Relaxed point defects in Sc4P3S (Cmmm)

Each is one defect in a periodic cell, named by the atoms that it adds and removes. Nearby atoms may have rearranged, and its site needn't be the most stable one. Unless it was free, the lattice is the bulk crystal's, which may come from another functional.

One interstitial He atom (HeP6S2Sc8), relaxed in r2SCAN with the lattice free:
17
Lattice="3.761 -5.3254 3.8066 0 0.0008 -7.6125 3.7561 5.3219 -3.8066" pbc="T T T"
Sc 3.76 2.646 -9.444
Sc 1.964 0.058 -7.597
Sc 5.556 0.06 -7.597
Sc 3.763 -2.609 -5.717
P 3.76 0.033 -5.702
Sc 3.76 2.645 -5.75
P 1.899 -2.627 -3.791
P 5.626 -2.631 -3.79
Sc 5.593 0.047 -3.791
Sc 1.928 0.051 -3.791
He 3.778 4.331 -3.789
Sc 3.763 -2.609 -1.865
P 3.76 0.032 -1.88
S 3.762 -5.237 -1.753
P 1.892 -2.638 0.015
P 5.637 -2.634 0.015
S 3.762 -5.238 1.783
